Relaxed structures: amorphous Al0.6La0.4O0.91N0.39 on 4H-SiC

The learned potential PET-MAD made the insulator by melting and quenching. DFT then relaxed each cell, the stacks only partly.

A periodic stack with two interfaces, and hydrogen caps where the channel is cut (Al27C120H24La18N21O48Si120), relaxed in r2SCAN:
378
Lattice="9.2284 5.328 0 -9.2284 5.328 0 0 0 46.0265" pbc="T T T"
Si -1.576 2.641 0.046
Si 3.046 5.309 0.006
Si -0.037 5.288 0.052
Si 6.148 5.318 0.136
Si -1.524 7.983 0.056
Si -6.168 5.314 0.325
C 1.504 9.741 0.55
C -0.018 1.775 0.605
C 3.062 1.78 0.573
C -4.616 4.418 0.553
C -1.591 4.415 0.63
C 1.516 4.41 0.624
C 4.595 4.42 0.622
C -3.085 7.103 0.632
C 0 7.073 0.629
C 3.052 7.087 0.625
C 6.12 7.113 0.657
C -1.528 9.758 0.683
Si -0.004 1.78 2.502
Si 3.076 1.786 2.519
Si -4.605 4.434 2.518
Si -1.55 4.438 2.512
Si 1.533 4.433 2.503
Si 4.612 4.432 2.504
Si -3.076 7.103 2.498
Si 0.007 7.093 2.505
Si 3.07 7.096 2.495
Si 6.142 7.108 2.528
Si -1.536 9.766 2.538
Si 1.526 9.758 2.522
C -1.538 0.888 3.142
C 1.538 0.888 3.142
C -6.152 3.552 3.142
C -3.076 3.552 3.142
C 0 3.552 3.142
C 3.076 3.552 3.142
C 6.152 3.552 3.142
C -4.614 6.216 3.142
C -1.538 6.216 3.142
C 1.538 6.216 3.142
C 4.614 6.216 3.142
C 0 8.88 3.142
Si -1.538 0.888 5.036
Si 1.538 0.888 5.036
Si -6.152 3.552 5.036
Si -3.076 3.552 5.036
Si 0 3.552 5.036
Si 3.076 3.552 5.036
Si 6.152 3.552 5.036
Si -4.614 6.216 5.036
Si -1.538 6.216 5.036
Si 1.538 6.216 5.036
Si 4.614 6.216 5.036
Si 0 8.88 5.036
C -3.076 1.776 5.666
C 0 1.776 5.666
C 3.076 1.776 5.666
C -7.69 4.44 5.666
C -4.614 4.44 5.666
C -1.538 4.44 5.666
C 1.538 4.44 5.666
C 4.614 4.44 5.666
C 7.69 4.44 5.666
C -3.076 7.104 5.666
C 0 7.104 5.666
C 3.076 7.104 5.666
Si -3.076 1.776 7.554
Si 0 1.776 7.554
Si 3.076 1.776 7.554
Si -7.69 4.44 7.554
Si -4.614 4.44 7.554
Si -1.538 4.44 7.554
Si 1.538 4.44 7.554
Si 4.614 4.44 7.554
Si 7.69 4.44 7.554
Si -3.076 7.104 7.554
Si 0 7.104 7.554
Si 3.076 7.104 7.554
C 0 0 8.178
C -4.614 2.664 8.178
C -1.538 2.664 8.178
C 1.538 2.664 8.178
C 4.614 2.664 8.178
C -6.152 5.328 8.178
C -3.076 5.328 8.178
C 0 5.328 8.178
C 3.076 5.328 8.178
C 6.152 5.328 8.178
C -1.538 7.992 8.178
C 1.538 7.992 8.178
Si 0 0 10.071
Si -4.614 2.664 10.071
Si -1.538 2.664 10.071
Si 1.538 2.664 10.071
Si 4.614 2.664 10.071
Si -6.152 5.328 10.071
Si -3.076 5.328 10.071
Si 0 5.328 10.071
Si 3.076 5.328 10.071
Si 6.152 5.328 10.071
Si -1.538 7.992 10.071
Si 1.538 7.992 10.071
C -3.076 1.776 10.702
C 0 1.776 10.702
C 3.076 1.776 10.702
C -7.69 4.44 10.702
C -4.614 4.44 10.702
C -1.538 4.44 10.702
C 1.538 4.44 10.702
C 4.614 4.44 10.702
C 7.69 4.44 10.702
C -3.076 7.104 10.702
C 0 7.104 10.702
C 3.076 7.104 10.702
H -3.076 1.776 11.772
H 0 1.776 11.772
H 3.076 1.776 11.772
H -7.69 4.44 11.772
H -4.614 4.44 11.772
H -1.538 4.44 11.772
H 1.538 4.44 11.772
H 4.614 4.44 11.772
H 7.69 4.44 11.772
H -3.076 7.104 11.772
H 0 7.104 11.772
H 3.076 7.104 11.772
H -3.076 1.776 15.632
H 0 1.776 15.632
H 3.076 1.776 15.632
H -7.69 4.44 15.632
H -4.614 4.44 15.632
H -1.538 4.44 15.632
H 1.538 4.44 15.632
H 4.614 4.44 15.632
H 7.69 4.44 15.632
H -3.076 7.104 15.632
H 0 7.104 15.632
H 3.076 7.104 15.632
C -3.076 1.776 16.702
C 0 1.776 16.702
C 3.076 1.776 16.702
C -7.69 4.44 16.702
C -4.614 4.44 16.702
C -1.538 4.44 16.702
C 1.538 4.44 16.702
C 4.614 4.44 16.702
C 7.69 4.44 16.702
C -3.076 7.104 16.702
C 0 7.104 16.702
C 3.076 7.104 16.702
Si 0 0 17.333
Si -4.614 2.664 17.333
Si -1.538 2.664 17.333
Si 1.538 2.664 17.333
Si 4.614 2.664 17.333
Si -6.152 5.328 17.333
Si -3.076 5.328 17.333
Si 0 5.328 17.333
Si 3.076 5.328 17.333
Si 6.152 5.328 17.333
Si -1.538 7.992 17.333
Si 1.538 7.992 17.333
C 0 0 19.227
C -4.614 2.664 19.227
C -1.538 2.664 19.227
C 1.538 2.664 19.227
C 4.614 2.664 19.227
C -6.152 5.328 19.227
C -3.076 5.328 19.227
C 0 5.328 19.227
C 3.076 5.328 19.227
C 6.152 5.328 19.227
C -1.538 7.992 19.227
C 1.538 7.992 19.227
Si -3.076 1.776 19.85
Si 0 1.776 19.85
Si 3.076 1.776 19.85
Si -7.69 4.44 19.85
Si -4.614 4.44 19.85
Si -1.538 4.44 19.85
Si 1.538 4.44 19.85
Si 4.614 4.44 19.85
Si 7.69 4.44 19.85
Si -3.076 7.104 19.85
Si 0 7.104 19.85
Si 3.076 7.104 19.85
C -3.076 1.776 21.738
C 0 1.776 21.738
C 3.076 1.776 21.738
C -7.69 4.44 21.738
C -4.614 4.44 21.738
C -1.538 4.44 21.738
C 1.538 4.44 21.738
C 4.614 4.44 21.738
C 7.69 4.44 21.738
C -3.076 7.104 21.738
C 0 7.104 21.738
C 3.076 7.104 21.738
Si -1.538 0.888 22.369
Si 1.538 0.888 22.369
Si -6.152 3.552 22.369
Si -3.076 3.552 22.369
Si 0 3.552 22.369
Si 3.076 3.552 22.369
Si 6.152 3.552 22.369
Si -4.614 6.216 22.369
Si -1.538 6.216 22.369
Si 1.538 6.216 22.369
Si 4.614 6.216 22.369
Si 0 8.88 22.369
C -1.538 0.888 24.262
C 1.538 0.888 24.262
C -6.152 3.552 24.262
C -3.076 3.552 24.262
C 0 3.552 24.262
C 3.076 3.552 24.262
C 6.152 3.552 24.262
C -4.614 6.216 24.262
C -1.538 6.216 24.262
C 1.538 6.216 24.262
C 4.614 6.216 24.262
C 0 8.88 24.262
Si 0.012 1.77 24.918
Si 3.07 1.784 24.904
Si -7.692 4.444 24.907
Si -4.621 4.431 24.866
Si -1.527 4.437 24.852
Si 1.542 4.443 24.906
Si 4.611 4.439 24.892
Si -3.077 7.117 24.86
Si 0.009 7.112 24.906
Si 3.084 7.106 24.921
Si 6.154 7.101 24.903
Si -1.528 9.766 24.893
C -3.049 1.788 26.796
C 0.04 1.781 26.834
C 3.082 1.793 26.784
C -4.607 4.433 26.798
C -1.506 4.441 26.762
C 4.622 4.444 26.758
C -7.671 4.457 26.773
C 1.546 4.453 26.792
C -3.078 7.124 26.783
C 0.018 7.124 26.769
C 3.111 7.127 26.822
C -1.523 9.767 26.753
Si -3.051 5.337 27.03
Si -1.501 2.661 27.414
Si 3.094 5.349 27.39
Si 6.171 5.328 27.352
Si -6.16 5.356 27.425
Si 0.025 5.38 27.426
Si -1.514 7.984 27.442
Si 0.012 10.639 27.43
Si -4.57 2.654 27.499
Si 1.579 2.689 27.462
Si 4.593 2.673 27.463
Si 1.561 8.016 27.476
O -1.426 2.731 29.03
O 3.096 5.282 29.037
O 6.173 5.254 28.993
O -6.045 5.395 29.026
O -0.072 5.363 29.026
O -4.461 2.734 29.14
O 1.741 2.79 29.15
N -1.609 8.033 29.144
O -0.02 10.503 29.079
N 4.618 2.757 29.181
N 1.503 8.079 29.153
Al 6.148 3.589 29.706
Al -0.057 8.753 29.761
Al 3.198 3.696 29.887
La -3.86 4.997 30.19
La 0.009 3.896 30.672
La 2.923 7.172 30.724
La -2.328 1.472 30.765
La -7.473 5.601 30.93
O 6.124 4.04 31.392
O 0.154 9.087 31.47
N -2.175 3.897 31.579
N 3.068 4.248 31.649
N -5.349 4.759 31.694
O -0.154 1.539 31.897
O 4.891 6.556 31.923
Al 4.785 4.795 32.315
O 1.907 6.517 32.957
Al 1.984 4.715 33.111
La -1.488 8.681 33.085
Al -1.604 4.529 33.186
N 0.283 3.954 33.361
Al 0.586 1.94 33.486
Al -5.439 5.223 33.453
N -7.091 6.226 33.545
O -1.775 6.28 33.582
O 5.69 4.964 33.832
Al 1.959 7.702 34.257
La 5.327 7.234 34.4
N -5.994 3.736 34.464
O -4.349 6.228 34.545
O 2.785 4.155 34.566
O -2.063 3.7 34.736
Al -7.564 4.888 34.731
N 0.473 8.797 34.687
Al -2.693 6.524 35.115
Al -0.238 3.63 35.2
N 0.015 1.838 35.267
O -2.241 8.236 35.476
O 2.551 6.748 35.645
La 3.306 2.141 35.827
Al 2.378 5.074 36.018
Al -0.644 8.614 36.112
O -7.39 5.504 36.427
O -2.02 5.701 36.498
N 0.676 4.584 36.575
O 5.605 6.893 36.607
Al 0.265 1.01 36.863
O 3.542 4.327 37.069
O -0.785 10.166 37.124
La 2.61 8.558 37.236
Al -0.467 5.892 37.272
La -2.782 3.59 37.475
O -4.204 7.424 37.499
La 5.662 4.513 37.585
N 0.005 7.633 37.576
O -4.9 4.598 38.04
Al 0.806 3.892 38.428
N 0.43 2.026 38.461
Al -0.191 9.176 38.569
O -0.792 4.765 38.705
Al -4.651 6.283 38.755
O 1.273 9.918 39.127
O 3.013 7.5 39.241
O -3 2.589 39.549
O -1.595 9.095 39.538
Al 1.546 0.966 39.605
N 1.917 4.638 39.748
N -6 6.975 39.79
O -3.534 5.562 39.938
Al 3.323 3.48 40.17
O 4.994 4.254 40.153
Al 2.201 6.404 40.299
La -4.873 3.619 40.433
La -1.517 6.389 40.373
La -1.088 2.227 40.641
Al 6.639 4.13 40.899
O 0.698 6.937 41.187
O 0.906 1.058 41.303
N 7.171 5.645 41.935
O 3.226 6.64 41.925
O 3.034 3.482 41.959
O -1.084 4.279 42.012
N -2.397 7.971 41.974
O -6.201 4.145 42.387
La 0.058 8.887 42.621
La 1.321 4.926 42.701
La -6.411 6.635 42.689
La 4.744 4.776 42.916
Al 3.078 7.923 43.267
Al 7.583 6.175 43.617
Al -2.899 7.269 43.597
Al -1.646 4.342 43.663
N -2.96 5.452 44.2
N -4.511 7.942 44.212
N 1.504 7.875 44.202
O -1.628 2.599 44.337
O 1.527 2.614 44.3
O 4.504 7.854 44.331
O 3.002 5.281 44.414
O 9.045 5.421 44.358
O -0.193 5.07 44.457
O -1.492 8.017 44.461
O 6.293 5.452 44.553
Si 1.506 2.66 45.917
Si -3.084 5.371 45.913
Si 1.52 7.91 45.886
Si -4.59 7.985 45.896
Si 9.184 5.338 46.014
Si 4.568 7.931 45.957
